Relaxed structures: Fm-3m Pt(100) on P42/n Hf3Ge(100)

8 cells of Pt(100) on 1 of Hf3Ge(100), with [011] along [001]; the film is strained by −2.2% and −3.1% in the plane and +3.9% along its normal. The learned potential PET-MAD placed the film on the substrate, for up to three pairs of terminations. DFT then relaxed up to 6 Å on each side of the interface, with the rest of the substrate held and the rest of the film rigid, and the same atoms of each slab alone.

The interface (12 Ge, 36 Hf and 48 Pt atoms), relaxed in r2SCAN+rVV10:
96
Lattice="5.3936 0 0 0 10.8875 0 0 0 40.96" pbc="T T F"
Ge 1.298 3.268 6.771
Hf 4.063 3.782 6.816
Hf 2.415 9.888 7.557
Hf 5.357 0.936 7.735
Hf 1.453 5.753 8.002
Ge 4.181 5.944 8.438
Hf 5.335 8.517 8.438
Hf 2.7 1.974 8.779
Hf 0.02 3.471 9.507
Ge 3.873 10.473 9.703
Hf 2.657 7.845 9.823
Hf 1.197 10.62 10.333
Hf 2.802 4.592 10.662
Hf 0.134 6.589 10.889
Ge 1.564 2.249 11.444
Hf 4.22 1.553 11.598
Hf 4.198 9.358 12.171
Ge 1.541 8.667 12.32
Hf 0.141 4.279 12.772
Hf 2.837 6.34 13.04
Hf 1.196 0.296 13.405
Hf 2.725 3.09 13.854
Ge 3.853 0.446 14.095
Hf 0.028 7.422 14.229
Hf 2.669 8.909 14.965
Ge 4.238 4.998 15.099
Hf 5.366 2.354 15.34
Hf 1.501 5.148 15.789
Hf 5.253 9.991 16.154
Hf 2.556 1.165 16.422
Ge 1.156 7.664 16.873
Hf 3.892 6.974 17.023
Hf 3.825 3.933 17.61
Ge 1.102 3.264 17.746
Hf 2.662 9.685 18.131
Hf 5.107 0.923 18.451
Hf 1.593 5.792 18.979
Hf 0.018 8.572 19.261
Hf 2.539 1.863 19.575
Ge 4.304 5.979 19.617
Hf 5.306 3.473 20.27
Ge 3.772 10.408 20.465
Hf 3.053 7.894 21.297
Hf 2.773 4.427 21.828
Hf 0.36 6.554 21.897
Ge 1.277 1.744 21.968
Hf 0.677 9.905 21.981
Hf 3.909 1.455 22.405
Pt 5.366 3.724 22.811
Pt 1.861 8.233 23.718
Pt 4.512 8.311 23.654
Pt 1.645 5.549 24.017
Pt 4.244 5.693 23.986
Pt 2.079 0.066 24.053
Pt 2.22 2.826 24.091
Pt 4.788 10.861 24.217
Pt 0.516 4.149 26.031
Pt 3.121 6.916 26.039
Pt 0.671 1.467 26.088
Pt 3.397 1.474 26.121
Pt 3.26 4.194 26.117
Pt 0.428 6.905 26.071
Pt 3.321 9.564 26.079
Pt 0.658 9.544 26.166
Pt 4.665 0.092 28.141
Pt 1.964 2.804 28.125
Pt 4.677 2.822 28.131
Pt 1.884 5.523 28.143
Pt 4.586 5.53 28.13
Pt 1.937 8.225 28.148
Pt 4.616 8.245 28.136
Pt 1.975 0.076 28.163
Pt 0.594 1.445 30.183
Pt 3.291 1.445 30.183
Pt 0.594 4.167 30.183
Pt 3.291 4.167 30.183
Pt 0.594 6.889 30.183
Pt 3.291 6.889 30.183
Pt 0.594 9.611 30.183
Pt 3.291 9.611 30.183
Pt 1.941 0.084 32.22
Pt 4.638 0.084 32.22
Pt 1.941 2.806 32.22
Pt 4.638 2.806 32.22
Pt 1.941 5.527 32.22
Pt 4.638 5.527 32.22
Pt 1.941 8.249 32.22
Pt 4.638 8.249 32.22
Pt 0.593 1.447 34.209
Pt 3.29 1.447 34.209
Pt 0.593 4.169 34.209
Pt 3.29 4.169 34.209
Pt 0.593 6.891 34.209
Pt 3.29 6.891 34.209
Pt 0.593 9.613 34.209
Pt 3.29 9.613 34.209

The slab of P42/n Hf3Ge(100) alone (12 Ge and 36 Hf atoms), relaxed in r2SCAN+rVV10:
48
Lattice="5.3936 0 0 0 10.8875 0 0 0 28.8" pbc="T T F"
Ge 1.298 3.268 6.571
Hf 4.063 3.782 6.616
Hf 2.415 9.888 7.357
Hf 5.357 0.936 7.535
Hf 1.453 5.753 7.802
Ge 4.181 5.944 8.238
Hf 5.335 8.517 8.238
Hf 2.7 1.974 8.579
Hf 0.02 3.471 9.307
Ge 3.873 10.473 9.504
Hf 2.657 7.845 9.623
Hf 1.197 10.62 10.134
Hf 2.802 4.592 10.462
Hf 0.134 6.589 10.689
Ge 1.564 2.249 11.244
Hf 4.22 1.553 11.398
Hf 4.198 9.358 11.971
Ge 1.541 8.667 12.121
Hf 0.141 4.279 12.572
Hf 2.837 6.34 12.84
Hf 1.196 0.296 13.205
Hf 2.725 3.09 13.654
Ge 3.853 0.446 13.895
Hf 0.028 7.422 14.029
Hf 2.669 8.909 14.765
Ge 4.238 4.998 14.899
Hf 5.366 2.354 15.14
Hf 1.501 5.148 15.589
Hf 5.253 9.991 15.954
Hf 2.556 1.165 16.222
Ge 1.156 7.664 16.674
Hf 3.892 6.974 16.823
Hf 3.88 3.899 17.404
Ge 1.146 3.212 17.565
Hf 2.53 9.721 18.11
Hf 5.272 0.866 18.308
Hf 1.493 5.736 18.678
Hf 0.025 8.488 19.192
Ge 4.202 5.88 19.294
Hf 2.684 2.004 19.494
Hf 0.011 3.447 20.198
Ge 3.894 10.403 20.549
Hf 2.737 7.839 20.586
Hf 1.199 10.661 20.961
Hf 2.753 4.542 21.288
Hf 0.289 6.357 21.436
Hf 4.05 1.666 22.167
Ge 1.42 2.227 22.257

The strained slab of Fm-3m Pt(100) alone (48 Pt atoms), relaxed in r2SCAN+rVV10:
48
Lattice="5.3936 0 0 0 10.8875 0 0 0 24" pbc="T T F"
Pt 1.926 0.076 6.949
Pt 4.623 0.076 6.949
Pt 1.925 2.798 6.949
Pt 4.622 2.798 6.949
Pt 1.926 5.52 6.949
Pt 4.622 5.52 6.949
Pt 1.926 8.242 6.949
Pt 4.623 8.242 6.949
Pt 0.578 1.436 8.941
Pt 3.274 1.436 8.941
Pt 0.577 4.158 8.941
Pt 3.274 4.158 8.941
Pt 0.578 6.88 8.941
Pt 3.274 6.88 8.941
Pt 0.578 9.602 8.941
Pt 3.275 9.602 8.941
Pt 1.926 0.074 10.967
Pt 4.622 0.074 10.967
Pt 1.925 2.796 10.967
Pt 4.622 2.796 10.967
Pt 1.925 5.518 10.967
Pt 4.622 5.518 10.967
Pt 1.926 8.24 10.967
Pt 4.622 8.239 10.967
Pt 0.577 1.433 13.013
Pt 3.273 1.433 13.013
Pt 0.577 4.155 13.013
Pt 3.273 4.155 13.013
Pt 0.577 6.877 13.013
Pt 3.273 6.877 13.013
Pt 0.577 9.599 13.013
Pt 3.273 9.599 13.013
Pt 1.924 0.072 15.051
Pt 4.621 0.072 15.051
Pt 1.924 2.794 15.051
Pt 4.621 2.794 15.051
Pt 1.924 5.515 15.051
Pt 4.621 5.515 15.051
Pt 1.924 8.237 15.051
Pt 4.621 8.237 15.051
Pt 0.576 1.435 17.039
Pt 3.272 1.435 17.039
Pt 0.576 4.157 17.039
Pt 3.272 4.157 17.039
Pt 0.576 6.879 17.039
Pt 3.272 6.879 17.039
Pt 0.576 9.601 17.039
Pt 3.272 9.601 17.039

The interface (12 Ge, 36 Hf and 48 Pt atoms), relaxed in r2SCAN+rVV10:
96
Lattice="5.3936 0 0 0 10.8875 0 0 0 40.32" pbc="T T F"
Ge 1.305 7.809 6.509
Hf 3.962 7.1 6.691
Ge 1.196 3.178 7.244
Hf 3.957 3.894 7.22
Hf 2.518 9.811 7.917
Hf 5.327 0.925 8.192
Hf 1.434 5.714 8.248
Hf 5.319 8.53 8.885
Ge 4.174 5.873 9.071
Hf 2.68 1.976 9.219
Hf 0.001 3.451 9.952
Ge 3.863 10.458 10.15
Hf 2.679 7.795 10.302
Hf 1.195 10.599 10.778
Hf 2.806 4.555 11.144
Hf 0.105 6.598 11.432
Ge 1.541 2.22 11.883
Hf 4.198 1.53 12.032
Hf 4.198 9.358 12.624
Ge 1.541 8.667 12.774
Hf 0.141 4.279 13.225
Hf 2.837 6.34 13.493
Hf 1.196 0.296 13.858
Hf 2.725 3.09 14.307
Ge 3.853 0.446 14.548
Hf 0.028 7.422 14.681
Hf 2.669 8.909 15.418
Ge 4.238 4.998 15.552
Hf 5.366 2.354 15.793
Hf 1.501 5.148 16.242
Hf 5.253 9.991 16.607
Hf 2.541 1.196 16.858
Ge 1.155 7.66 17.26
Hf 3.885 6.969 17.363
Hf 3.885 3.867 18.175
Ge 1.188 3.227 18.36
Hf 2.452 9.708 18.636
Hf 5.118 1.023 18.923
Hf 1.527 5.832 19.26
Hf 5.182 8.727 19.431
Ge 4.287 5.995 19.852
Hf 2.619 2.119 20.777
Ge 3.649 10.598 20.924
Hf 5.393 3.467 21.043
Hf 2.91 8.003 21.288
Hf 0.854 10.352 21.623
Hf 2.824 4.962 21.911
Hf 0.268 7.001 21.954
Pt 4.357 0.687 23.171
Pt 1.447 3.258 23.336
Pt 4.194 3.317 23.465
Pt 4.354 8.879 23.489
Pt 1.713 0.69 23.616
Pt 1.683 8.782 23.617
Pt 1.547 6.009 23.931
Pt 4.211 6.087 23.876
Pt 0.264 1.971 25.596
Pt 2.994 1.984 25.678
Pt 0.282 10.2 25.657
Pt 3.009 10.19 25.666
Pt 0.212 4.635 25.787
Pt 2.923 4.621 25.84
Pt 0.227 7.512 25.825
Pt 2.933 7.483 25.829
Pt 1.62 0.628 27.741
Pt 4.322 0.639 27.746
Pt 1.584 3.305 27.788
Pt 4.297 3.317 27.792
Pt 1.58 6.067 27.804
Pt 4.283 6.074 27.819
Pt 1.595 8.83 27.799
Pt 4.288 8.839 27.786
Pt 0.244 1.99 29.824
Pt 2.941 1.99 29.824
Pt 0.244 4.712 29.824
Pt 2.941 4.712 29.824
Pt 0.244 7.434 29.824
Pt 2.941 7.434 29.824
Pt 0.244 10.156 29.824
Pt 2.941 10.156 29.824
Pt 1.591 0.629 31.862
Pt 4.288 0.629 31.862
Pt 1.591 3.351 31.862
Pt 4.288 3.351 31.862
Pt 1.591 6.073 31.862
Pt 4.288 6.073 31.862
Pt 1.591 8.795 31.862
Pt 4.288 8.795 31.862
Pt 0.243 1.992 33.85
Pt 2.939 1.992 33.85
Pt 0.243 4.714 33.85
Pt 2.939 4.714 33.85
Pt 0.243 7.436 33.85
Pt 2.939 7.436 33.85
Pt 0.243 10.158 33.85
Pt 2.939 10.158 33.85

The slab of P42/n Hf3Ge(100) alone (12 Ge and 36 Hf atoms), relaxed in r2SCAN+rVV10:
48
Lattice="5.3936 0 0 0 10.8875 0 0 0 28.8" pbc="T T F"
Ge 1.305 7.809 6.612
Hf 3.962 7.1 6.794
Ge 1.196 3.178 7.347
Hf 3.957 3.894 7.323
Hf 2.518 9.811 8.02
Hf 5.327 0.925 8.295
Hf 1.434 5.714 8.351
Hf 5.319 8.53 8.988
Ge 4.174 5.873 9.174
Hf 2.68 1.976 9.322
Hf 0.001 3.451 10.055
Ge 3.863 10.458 10.253
Hf 2.679 7.795 10.405
Hf 1.195 10.599 10.881
Hf 2.806 4.555 11.247
Hf 0.105 6.598 11.534
Ge 1.541 2.22 11.986
Hf 4.198 1.53 12.135
Hf 4.198 9.358 12.727
Ge 1.541 8.667 12.876
Hf 0.141 4.279 13.328
Hf 2.837 6.34 13.596
Hf 1.196 0.296 13.961
Hf 2.725 3.09 14.41
Ge 3.853 0.446 14.651
Hf 0.028 7.422 14.785
Hf 2.669 8.909 15.521
Ge 4.238 4.998 15.655
Hf 5.366 2.354 15.896
Hf 1.501 5.148 16.345
Hf 5.253 9.991 16.71
Hf 2.544 1.143 16.974
Ge 1.155 7.669 17.445
Hf 3.896 6.981 17.573
Hf 3.902 3.896 18.174
Ge 1.163 3.222 18.329
Hf 2.489 9.733 18.858
Hf 5.302 0.871 19.048
Hf 1.505 5.742 19.427
Ge 4.219 5.867 20.047
Hf 0.001 8.512 19.974
Hf 2.695 1.959 20.233
Hf 0.081 3.38 21.029
Hf 2.725 7.858 21.332
Ge 3.85 10.471 21.267
Hf 1.179 10.708 21.633
Hf 2.748 4.545 21.962
Hf 0.327 6.303 22.186

The interface (12 Ge, 36 Hf and 48 Pt atoms), relaxed in r2SCAN+rVV10:
96
Lattice="5.3936 0 0 0 10.8875 0 0 0 40.32" pbc="T T F"
Hf 2.391 10.014 6.666
Hf 5.332 0.813 6.869
Hf 1.547 5.609 7.214
Hf 5.363 8.48 7.538
Ge 4.263 5.857 7.572
Hf 2.623 2.03 7.857
Hf 5.381 3.455 8.571
Ge 3.866 10.462 8.82
Hf 2.681 7.823 8.89
Hf 1.193 10.6 9.444
Hf 2.794 4.581 9.816
Hf 0.196 6.586 10.009
Ge 1.535 2.238 10.54
Hf 4.197 1.553 10.679
Hf 4.195 9.337 11.293
Ge 1.544 8.655 11.422
Hf 0.141 4.279 11.879
Hf 2.837 6.34 12.148
Hf 1.196 0.296 12.513
Hf 2.725 3.09 12.961
Ge 3.853 0.446 13.203
Hf 0.028 7.422 13.336
Hf 2.669 8.909 14.073
Ge 4.238 4.998 14.207
Hf 5.366 2.354 14.448
Hf 1.501 5.148 14.897
Hf 5.253 9.991 15.262
Hf 2.556 1.165 15.53
Ge 1.156 7.664 15.981
Hf 3.892 6.974 16.131
Hf 3.892 3.914 16.722
Ge 1.164 3.226 16.871
Hf 2.617 9.717 17.293
Hf 5.219 0.946 17.554
Hf 1.47 5.732 17.955
Hf 0 8.553 18.434
Ge 4.227 5.93 18.614
Hf 2.656 2.007 18.844
Hf 5.369 3.436 19.489
Ge 3.935 10.505 19.624
Hf 2.662 7.887 19.776
Hf 2.778 4.605 20.541
Hf 1.294 10.655 20.507
Hf 0.228 6.381 20.981
Ge 1.454 2.323 21.492
Hf 4.141 1.537 21.672
Hf 4.321 9.122 21.932
Pt 3.043 6.769 22.215
Ge 1.615 8.752 22.471
Pt 4.294 4.521 22.691
Pt 1.48 4.755 22.94
Pt 0.285 10.744 23.407
Pt 0.045 7.205 23.542
Pt 2.922 10.656 23.504
Pt 2.833 2.479 23.749
Pt 0.169 2.491 23.78
Pt 4.257 9.078 25.378
Pt 1.549 9.109 25.454
Pt 1.56 6.417 25.55
Pt 4.18 6.396 25.63
Pt 1.52 0.987 25.685
Pt 4.223 0.969 25.665
Pt 1.505 3.813 25.746
Pt 4.191 3.804 25.683
Pt 2.873 7.843 27.588
Pt 0.179 7.854 27.581
Pt 0.179 10.505 27.627
Pt 2.882 10.49 27.61
Pt 0.157 2.361 27.694
Pt 2.864 2.352 27.691
Pt 0.158 5.132 27.689
Pt 2.857 5.126 27.685
Pt 1.512 1.019 29.694
Pt 4.209 1.019 29.694
Pt 1.512 3.741 29.694
Pt 4.209 3.741 29.694
Pt 1.512 6.463 29.694
Pt 4.209 6.463 29.694
Pt 1.512 9.185 29.694
Pt 4.209 9.185 29.694
Pt 0.163 2.379 31.731
Pt 2.859 2.379 31.731
Pt 0.163 5.101 31.731
Pt 2.859 5.101 31.731
Pt 0.163 7.823 31.731
Pt 2.859 7.823 31.731
Pt 0.163 10.545 31.731
Pt 2.859 10.545 31.731
Pt 1.511 1.021 33.72
Pt 4.208 1.021 33.72
Pt 1.511 3.743 33.72
Pt 4.208 3.743 33.72
Pt 1.511 6.465 33.72
Pt 4.208 6.465 33.72
Pt 1.511 9.186 33.72
Pt 4.208 9.186 33.72

The slab of P42/n Hf3Ge(100) alone (12 Ge and 36 Hf atoms), relaxed in r2SCAN+rVV10:
48
Lattice="5.3936 0 0 0 10.8875 0 0 0 28.8" pbc="T T F"
Hf 2.391 10.014 6.617
Hf 5.332 0.813 6.82
Hf 1.547 5.609 7.165
Ge 4.263 5.857 7.523
Hf 5.363 8.48 7.489
Hf 2.623 2.03 7.808
Hf 5.381 3.455 8.522
Hf 2.681 7.823 8.84
Ge 3.866 10.462 8.771
Hf 1.193 10.6 9.395
Hf 2.794 4.581 9.767
Hf 0.196 6.586 9.96
Ge 1.535 2.238 10.491
Hf 4.197 1.553 10.63
Hf 4.195 9.337 11.244
Ge 1.544 8.655 11.373
Hf 0.141 4.279 11.83
Hf 2.837 6.34 12.098
Hf 1.196 0.296 12.464
Hf 2.725 3.09 12.912
Ge 3.853 0.446 13.154
Hf 0.028 7.422 13.287
Hf 2.669 8.909 14.024
Ge 4.238 4.998 14.157
Hf 5.366 2.354 14.399
Hf 1.501 5.148 14.848
Hf 5.253 9.991 15.213
Hf 2.556 1.165 15.481
Ge 1.156 7.664 15.932
Hf 3.892 6.974 16.082
Hf 3.892 3.914 16.673
Ge 1.155 3.225 16.832
Hf 2.646 9.71 17.25
Hf 5.241 0.908 17.556
Hf 1.496 5.734 17.948
Hf 0.016 8.562 18.354
Ge 4.226 5.881 18.573
Hf 2.675 2.002 18.769
Hf 0.009 3.446 19.493
Ge 3.933 10.458 19.613
Hf 2.755 7.854 19.764
Hf 1.288 10.629 20.456
Hf 2.754 4.54 20.573
Hf 0.182 6.543 20.79
Hf 4.132 1.529 21.48
Ge 1.498 2.257 21.509
Hf 4.199 9.176 21.975
Ge 1.473 8.545 22.238
